Relaxed crystal structures

InSiS (R-3m), relaxed in r2SCAN+rVV10:
{"group": "R-3m", "cell": {"a": 3.865, "c": 33.883}, "sites": [["In", "6c", 0, 0, 0.2544], ["Si", "6c", 0, 0, 0.178], ["S", "6c", 0, 0, 0.378]]}
